Relaxed structures: amorphous Ge52Zr30Al18 oxide

A learned potential made each cell by melting and quenching, and DFT then relaxed it at 0 K.

A cell of the glass, with its volume free (Al6Ge18O65Zr10), relaxed in r2SCAN+rVV10:
99
Lattice="11.1173 0 0 0 11.1173 0 0 0 11.1173" pbc="T T T"
Ge 3.083 0.44 0.037
O 2.251 1.93 0.045
Al 7.784 10.295 0.035
O 2.347 7.483 0.16
O 4.151 4.963 0.313
Al 5.868 1.017 0.538
Ge 5.58 5.981 0.567
O 3.251 9.835 0.635
O 9.27 11.009 0.75
O 10.335 7.873 0.886
O 1.191 4.695 1.024
O 7.936 8.502 0.981
O 6.277 10.401 0.966
Zr 0.928 2.773 1.213
Zr 2.707 5.898 1.317
O 10.143 2.076 1.354
Ge 7.455 3.711 1.484
Zr 4.951 8.962 1.465
O 4.318 1.001 1.587
O 6.697 5.252 1.707
O 6.361 2.301 1.761
O 4.762 7.005 1.837
Ge 10.166 0.326 2.28
Ge 9.303 8.381 2.27
O 0.811 0.69 2.353
O 8.648 3.902 2.779
O 1.961 2.79 3.049
O 10.02 9.787 2.964
Ge 4.846 1.589 3.172
O 2.757 5.618 3.286
O 8.58 7.276 3.312
O 4.934 9.328 3.362
O 9.164 1.057 3.569
Al 1.66 1.211 3.946
O 3.413 0.56 3.962
O 6.069 0.603 3.979
Ge 9.102 2.741 3.973
O 4.691 3.142 3.996
O 2.329 9.128 4.246
Zr 2.786 4.078 4.423
Ge 3.844 9.999 4.496
O 10.543 3.294 4.792
O 6.832 5.447 4.769
Al 8.149 6.544 4.797
O 0.604 0.178 4.912
O 10.915 8.361 4.995
O 7.727 2.633 5.114
Ge 0.938 9.647 5.191
Ge 6.966 0.995 5.433
O 9.692 5.873 5.406
O 2.13 2.257 5.475
Zr 6.003 4.016 5.698
O 1.379 4.947 5.813
Ge 10.756 4.625 5.962
O 7.814 10.76 6.023
O 4.011 4.549 6.137
O 8.259 7.795 6.12
O 4.284 9.827 6.16
Ge 10.03 7.789 6.387
O 5.883 1.892 6.535
O 2.965 7.301 6.833
O 1.496 9.67 6.931
Ge 2.103 1.803 7.151
Al 3.112 8.997 7.154
O 11.083 6.782 7.326
O 6.669 4.673 7.442
Zr 2.72 5.523 7.383
O 9.853 9.275 7.486
O 10.436 3.953 7.566
Zr 7.661 9.43 7.588
O 3.452 0.896 7.734
O 0.627 1.13 7.705
O 6.191 8.021 7.889
O 2.097 3.362 8.088
O 6.42 10.75 8.317
Zr 5.276 1.213 8.422
Zr 0.108 10.512 8.509
O 4.43 5.912 8.7
Ge 0.526 3.813 8.848
O 3.55 8.753 8.941
Ge 5.863 4.688 8.967
Al 0.082 6.873 9.049
Ge 5.018 7.613 9.047
O 1.208 5.477 9.111
O 5.345 3.076 9.248
O 9.77 0.417 9.253
O 0.705 8.499 9.441
O 9.573 6.669 9.663
O 8.292 9.209 9.769
O 1.825 10.663 9.994
O 10.993 2.986 10.2
O 6.608 5.66 10.195
O 4.626 0.647 10.33
Ge 2.242 8.92 10.332
O 7.309 0.89 10.559
Zr 9.221 1.763 10.662
O 5.376 7.789 10.741
Ge 9.052 7.888 10.744
O 8.148 3.432 11.039

A cell of the glass, with its volume free (Al6Ge18O67Zr11), relaxed in r2SCAN+rVV10:
102
Lattice="11.0385 0 0 0 11.0385 0 0 0 11.0385" pbc="T T T"
O 2.624 1.57 0.017
O 3.441 6.749 0.109
Zr 9.794 7.666 0.114
Ge 3.926 0.207 0.19
O 8.279 0.284 0.256
O 0.48 6.326 0.264
O 9.71 2.724 0.431
Ge 3.129 3.297 0.354
O 2.747 10.017 0.533
Ge 8.157 1.968 0.64
Zr 10.879 4.25 0.81
Al 7.483 5.899 0.921
O 10.836 8.855 1.173
O 7.995 7.538 1.363
O 4.796 0.895 1.566
O 4.27 3.75 1.583
O 1.662 3.465 1.743
Zr 1.299 9.907 2.036
O 7.131 4.892 2.23
O 10.104 5.383 2.294
O 5.739 8.947 2.336
O 7.777 1.956 2.363
O 1.2 0.807 2.513
O 2.101 8.063 2.767
Ge 7.364 8.5 2.76
O 10.569 2.903 2.89
Zr 5.363 4.653 2.953
O 8.536 9.753 2.967
O 4.546 6.389 3.098
Ge 4.219 0.659 3.201
Ge 1.478 2.366 3.154
Zr 4.099 8.303 3.349
O 3.26 10.264 3.276
Ge 9.127 1.94 3.464
O 3.299 2.096 3.831
O 0.268 9.585 3.914
Zr 10.187 4.682 4.112
O 7.166 7.389 4.154
O 9.837 0.648 4.283
O 5.555 0.788 4.362
Zr 0.989 7.735 4.499
Ge 9.514 9.932 4.481
O 8.713 3.188 4.629
O 1.073 3.267 4.701
O 0.606 5.829 4.734
O 9.742 7.974 4.707
O 5.811 3.89 4.769
O 3.026 7.858 5.175
O 5.185 9.251 5.163
O 8.706 5.444 5.513
Ge 8.347 7.181 5.46
O 7.836 10.177 5.551
Zr 4.946 2.363 5.702
Al 6.109 10.701 5.824
O 3.252 4.914 6.016
Ge 1.929 3.765 6.16
O 1.732 10.908 6.237
Ge 4.299 8.275 6.32
O 10.072 10.117 6.308
O 6.753 1.829 6.383
Zr 7.787 3.592 6.449
O 5.298 6.785 6.417
O 0.83 8.071 6.571
O 4.508 0.473 6.655
O 2.951 2.408 6.753
Ge 0.603 9.821 6.988
Ge 4.579 5.368 7.085
O 8.197 7.773 7.08
O 9.427 2.851 7.222
Ge 2.9 0.651 7.29
O 5.514 3.873 7.332
O 0.729 4.286 7.257
Zr 8.391 9.768 7.559
O 6.403 10.11 7.61
O 3.89 8.974 7.83
Ge 10.796 3.139 8.235
O 7.762 4.729 8.336
Al 0.487 7.574 8.266
O 9.159 0.287 8.615
O 0.759 1.834 8.659
O 0.385 9.344 8.652
O 4.532 5.705 8.825
O 1.895 6.725 8.798
Al 5.179 9.718 8.835
O 2.613 0.105 8.881
O 10.095 6.883 8.978
Al 9.153 5.412 9.185
Zr 5.996 4.005 9.533
O 10.412 4.227 9.531
O 5.664 8.335 9.823
Al 1.388 0.819 9.921
O 5.051 0.003 9.958
O 4.288 3.272 10.014
O 9.007 9.089 9.955
Ge 4.873 6.881 10.145
Ge 9.554 10.769 10.219
Ge 1.964 6.112 10.397
O 1.895 4.332 10.556
O 7.059 2.887 10.699
O 6.091 5.739 10.822
O 0.102 0.128 10.855
O 8.846 5.653 10.913

A cell of the glass, with its volume free (Al6Ge18O65Zr10), relaxed in r2SCAN+rVV10:
99
Lattice="10.64 0 0 0 10.64 0 0 0 10.64" pbc="T T T"
O 10.43 1.512 0.325
O 3.33 8.974 0.263
Zr 5.289 9.202 0.294
O 4.867 6.979 0.37
O 2.733 5.351 0.494
Al 2.961 7.155 0.6
O 4.71 2.068 0.74
O 8.821 4.343 1.074
Ge 9.386 6.119 1.12
Ge 6.316 1.432 1.151
Zr 3.398 3.357 1.333
O 6.803 8.4 1.491
Ge 0.707 0.887 1.686
O 0.651 9.748 1.675
O 7.995 0.641 1.953
O 2.362 1.462 2.071
O 4.943 4.602 2.074
O 0.224 6.278 2.074
Zr 6.24 6.302 2.078
O 5.628 10.548 2.147
O 6.825 2.751 2.317
O 2.533 7.449 2.279
O 8.314 6.521 2.555
Ge 7.24 9.767 2.55
Ge 1.813 8.937 2.692
O 1.903 3.925 2.823
O 10.382 1.4 3.086
Ge 0.597 5.016 3.167
Zr 8.692 2.305 3.356
O 4.122 2.64 3.39
O 5.176 7.261 3.378
O 3.032 9.957 3.415
Ge 5.693 3.674 3.557
O 9.654 4.239 3.623
O 6.894 5.038 3.693
Ge 3.281 1.026 3.796
O 8.1 9.316 3.984
Al 8.495 5.548 4.226
O 0.832 8.778 4.22
O 1.46 5.662 4.538
O 6.842 2.635 4.688
O 4.625 4.718 4.695
O 2.041 1.944 4.765
Zr 2.736 3.894 4.944
O 4.42 0.684 5.128
O 9.571 6.618 5.125
Zr 4.73 6.751 5.209
Zr 9.51 8.647 5.254
O 9.189 2.094 5.45
O 3.585 8.417 5.626
Ge 1.899 8.908 5.694
O 6.478 7.138 5.97
O 8.244 4.646 6.116
Ge 7.778 2.914 6.173
O 0.906 3.711 6.191
O 10.133 10.365 6.2
O 2.052 10.553 6.208
Zr 0.681 1.543 6.327
O 2.993 5.743 6.323
Zr 0.808 5.799 6.525
O 0.859 7.854 6.563
O 3.79 3.397 6.793
O 6.017 9.526 6.84
Zr 4.246 10.274 6.796
O 8.626 8.605 7.142
Ge 6.927 8.146 7.417
O 6.858 2.525 7.564
Al 8.547 5.42 7.704
Ge 3.605 4.88 7.868
O 10.03 6.318 7.918
Al 9.55 10.161 7.939
O 2.074 1.884 8.065
O 10.383 1.206 8.23
O 4.674 6.231 8.211
O 3.115 9.251 8.203
O 4.923 1.053 8.275
Al 3.764 2.372 8.262
O 7.287 6.475 8.264
O 7.975 0.107 8.398
O 1.864 5.172 8.381
Ge 6.729 1.196 8.801
O 8.679 4.074 8.777
O 0.069 9.112 8.913
O 6.109 8.303 9.192
O 4.05 3.784 9.264
Al 10.445 7.319 9.437
Ge 0.923 1.58 9.527
Ge 5.875 6.498 9.471
Ge 1.941 9.259 9.487
O 1.583 7.54 10.019
Ge 1.465 4.793 10.059
O 1.903 0.259 10.154
O 6.244 0.223 10.329
O 7.155 2.376 10.282
Ge 7.887 3.985 10.283
O 10.586 5.538 10.254
O 1.683 3.082 10.422
O 6.677 5.315 10.569
O 9.095 7.399 10.61

A cell of the glass, with its volume free (Al6Ge17O63Zr10), relaxed in r2SCAN+rVV10:
96
Lattice="10.6388 0 0 0 10.6388 0 0 0 10.6388" pbc="T T T"
Ge 1.105 0.322 0.081
O 0.695 3.952 0.166
O 10.234 1.184 0.335
Zr 4.176 0.91 0.389
O 7.701 9.272 0.442
O 1.43 6.333 0.513
O 0.243 9.283 0.532
Ge 9.27 8.573 0.645
O 5.054 9.739 0.551
O 5.607 5.996 0.859
O 2.535 10.211 0.872
O 8.567 3.16 0.963
O 6.126 3.398 1.242
O 3.387 4.249 1.197
Zr 2.056 8.147 1.372
Zr 5.598 8.043 1.515
Ge 4.998 4.584 1.757
Ge 0.812 5.193 1.755
O 9.71 5.286 2.054
O 4.705 1.388 2.216
O 9.195 7.974 2.276
O 3.796 7.684 2.358
Ge 8.703 3.975 2.612
O 0.933 0.953 2.892
O 1.254 3.894 2.864
O 6.394 9.589 2.899
O 1.454 6.522 2.965
O 6.604 7.122 3.068
O 1.093 8.96 3.124
O 8.877 10.6 3.244
Ge 5.589 0.434 3.349
O 7.301 4.567 3.359
O 4.805 5.1 3.416
O 9.329 2.726 3.701
Ge 10.637 10.278 3.702
Zr 7.994 8.513 3.781
Zr 0.823 2.476 4.142
O 6.68 1.545 4.21
Zr 3.226 6.343 4.308
Ge 0.569 7.52 4.343
Ge 6.36 5.734 4.377
O 4.318 10.397 4.357
Ge 8.554 1.138 4.701
O 9.973 8.77 4.749
O 10.323 6.149 5.013
O 10.346 0.806 5.131
O 2.568 2.153 5.071
O 7.646 6.833 5.243
O 5.005 6.9 5.21
O 2.104 7.645 5.224
O 7.791 9.954 5.437
Ge 3.523 0.787 5.506
O 2.754 4.902 5.609
O 6.046 4.313 5.666
Al 6.398 2.498 5.863
O 8.097 2.036 6.145
Al 9.046 6.225 6.196
O 4.898 1.545 6.365
O 2.633 10.34 6.497
O 0.445 3.419 6.591
O 8.286 4.677 6.758
Ge 2.061 4.06 6.928
Al 5.176 7.506 6.852
Ge 7.919 9.286 7.031
O 9.022 7.837 7.231
Al 6.64 4.625 7.398
O 6.199 8.858 7.382
Al 9.662 3.927 7.557
O 3.613 7.708 7.63
O 5.846 6.167 7.724
O 6.204 2.922 7.838
O 10.11 5.684 7.794
O 3.033 2.939 7.899
Al 4.602 2.03 8.113
O 1.164 7.793 8.291
Zr 2.694 9.621 8.297
O 1.889 5.126 8.424
Ge 10.175 7.238 8.55
O 8.172 10.195 8.466
O 4.296 0.275 8.788
Ge 2.669 6.753 8.871
O 1.184 10.588 8.999
O 9.172 3.089 9.05
O 6.91 4.84 9.36
O 3.976 5.575 9.476
Zr 6.451 9.772 9.525
Ge 5.688 6.096 9.615
O 4.606 2.729 9.836
O 5.932 7.786 9.939
Zr 2.747 3.761 10.017
Zr 6.891 2.927 10.142
O 9.331 7.284 10.051
O 2.919 8.093 10.057
O 6.422 1.027 10.215
O 2.287 1.821 10.552
Ge 10.007 2.845 10.59

A cell of the glass, with its volume free (Al6Ge18O65Zr10), relaxed in r2SCAN+rVV10:
99
Lattice="11.1771 0 0 0 11.1771 0 0 0 11.1771" pbc="T T T"
O 2.481 0.872 0.237
Zr 6.195 3.524 0.262
O 3.614 4.625 0.329
O 6.998 5.88 0.262
Ge 5.255 0.339 0.414
Ge 11.099 7.659 0.387
Ge 6.261 7.42 0.654
O 4.555 7.184 0.805
O 9.347 7.64 0.792
Zr 8.914 1.026 0.929
O 7.799 2.702 0.94
Ge 10.272 4.909 0.936
O 5.188 1.942 1.015
O 0.424 6.07 0.954
O 10.961 0.631 1.185
Zr 1.367 2.043 1.269
O 0.655 8.844 1.442
O 4.821 10.2 1.503
O 10.719 3.31 1.626
O 6.93 8.312 2.001
Ge 3.568 4.397 2.08
O 5.395 4.443 2.184
Ge 8.67 8.476 2.18
O 9.229 10.167 2.196
O 9.143 5.197 2.275
O 2.693 2.975 2.475
Zr 0.113 10.322 2.585
O 6.948 0.063 2.863
O 1.613 0.521 3.061
O 9.237 1.627 3.129
O 2.946 5.653 3.098
Ge 5.479 10.354 3.154
Zr 9.704 3.73 3.454
O 8.989 7.846 3.758
O 4.451 0.43 3.883
Ge 5.945 4.679 3.879
Al 8.116 0.601 4.014
O 0.313 4.469 3.992
O 7.516 3.914 4.089
Ge 2.809 0.444 4.328
O 5.873 6.321 4.261
O 5.473 9.107 4.336
Ge 1.697 5.457 4.359
O 10.889 9.659 4.431
O 4.817 3.496 4.546
O 1.376 7.095 4.752
Al 6.046 7.736 5.232
Ge 9.314 8.865 5.183
O 7.361 1.571 5.304
O 8.496 10.517 5.251
O 2.671 1.812 5.491
O 2.213 10.456 5.53
O 9.408 3.82 5.64
Ge 3.589 3.324 5.762
Ge 7.647 3.254 5.841
O 2.488 4.661 5.759
O 7.702 8.143 5.962
Zr 1.021 8.574 6.04
O 11.149 1.711 6.222
O 10.269 8.125 6.434
O 6.618 4.402 6.614
Zr 1.461 0.642 7.032
Ge 10.106 2.852 6.964
O 5.576 7.454 6.958
Zr 7.767 0.317 7.075
O 8.438 2.36 7.38
O 4.266 3.068 7.355
O 0.474 10.171 7.44
O 1.92 7.853 7.593
Ge 7.123 7.866 7.663
O 6.052 0.838 7.75
O 9.344 11.149 8.17
O 3.041 0.891 8.295
O 10.832 3.622 8.329
O 7.316 9.573 8.308
Zr 5.573 4.4 8.362
Al 4.691 1.496 8.58
O 7.929 6.755 8.692
O 0.617 1.051 9.033
Al 1.675 8.182 9.25
O 4.691 5.88 9.335
Zr 10.772 10.416 9.299
O 7.145 4.205 9.598
Ge 11.032 2.552 9.722
O 5.15 2.838 9.66
O 1.8 9.879 9.708
Al 2.759 0.108 9.907
O 11.122 8.201 9.869
O 4.566 0.095 9.993
Al 8.088 5.63 10.018
Ge 7.534 9.846 10.089
O 9.62 1.758 10.375
O 2.282 7.065 10.408
O 9.625 5.01 10.52
O 6.505 8.5 10.463
O 9.178 10.086 10.622
Ge 3.721 6.23 10.741
O 1.04 3.195 10.771
O 7.014 0.097 11.064

A cell of the glass, with its volume free (Al6Ge17O63Zr10), relaxed in r2SCAN+rVV10:
96
Lattice="10.9921 0 0 0 10.9921 0 0 0 10.9921" pbc="T T T"
O 5.296 2.89 0.024
O 10.009 1.583 0.212
Zr 10.019 10.564 0.28
Zr 4.329 1.074 0.388
Al 4.75 4.539 0.429
O 0.883 5.903 0.527
O 0.969 10.918 0.924
O 7.565 6.955 1.088
Al 2.168 9.662 1.078
O 2.959 2.296 1.314
Zr 2.812 6.784 1.477
Zr 1.099 2.015 1.562
O 3.713 10.41 1.573
O 7.529 4.218 1.938
O 9.31 9.968 1.93
O 6.487 9.747 1.987
O 4.328 5.158 2.051
Ge 0.223 5.331 2.104
O 4.375 7.804 2.155
O 0.132 3.63 2.308
O 1.736 8.524 2.315
O 7.306 1.309 2.403
Ge 8.012 5.867 2.382
O 9.746 6.15 2.532
Ge 4.891 9.414 2.524
Ge 7.018 2.902 3.021
O 1.54 6.126 3.02
O 5.28 2.897 3.243
Zr 7.94 10.526 3.172
O 1.023 1.216 3.454
Ge 4.208 4.237 3.558
O 2.625 3.603 3.708
O 7.235 6.408 3.797
O 4.715 10.076 4.146
O 9.343 0.816 4.214
Zr 1.134 8.037 4.217
O 10.544 9.436 4.157
Ge 0.124 0.058 4.457
O 7.707 3.178 4.586
O 7.272 9.219 4.691
O 4.733 5.271 4.872
O 10.416 3.482 5.027
O 2.943 7.621 5.036
Zr 1.379 2.979 5.115
Al 7.233 7.489 5.109
Ge 9.134 2.356 5.18
O 1.717 9.935 5.151
O 10.982 6.874 5.342
Ge 5.663 9.814 5.624
Ge 4.195 6.687 5.744
O 5.592 7.825 5.83
O 0.231 1.11 5.876
O 6.677 0.244 6.107
O 1.642 4.721 6.177
O 2.667 2.123 6.349
O 8.258 7.076 6.411
Ge 9.921 6.726 6.658
Ge 2.596 9.876 6.669
O 8.761 1.869 6.807
O 4.317 10.149 6.804
Ge 7.891 0.409 7.414
O 3.88 6.094 7.381
Al 0.072 0.627 7.52
O 9.935 5.153 7.478
Ge 2.42 5.157 7.612
O 2.231 8.428 7.605
O 9.62 10.611 7.712
O 1.744 0.006 7.777
O 7.097 4.282 7.957
O 10.336 7.876 7.968
O 7.399 9.618 8.092
Zr 2.985 1.869 8.249
O 4.925 2.232 8.247
Ge 8.555 5.004 8.521
O 0.203 1.989 8.572
Al 9.283 9.137 8.69
O 2.586 3.838 8.806
O 1.393 5.992 8.875
O 7.561 1.233 8.957
Zr 6.444 2.868 9.214
Zr 1.227 8.03 9.185
O 8.302 6.536 9.383
O 9.017 3.778 9.771
O 10.838 9.393 9.804
Ge 6.711 9.678 9.786
Ge 10.404 2.726 9.922
O 3.036 0.835 10.013
O 5.976 8.098 10.048
Al 1.742 4.831 10.256
O 8.434 9.547 10.287
O 6.047 5.194 10.428
O 5.71 10.913 10.403
Ge 6.924 6.691 10.491
O 0.83 3.389 10.724
O 3.29 5.388 10.876
O 2.372 8.351 10.856
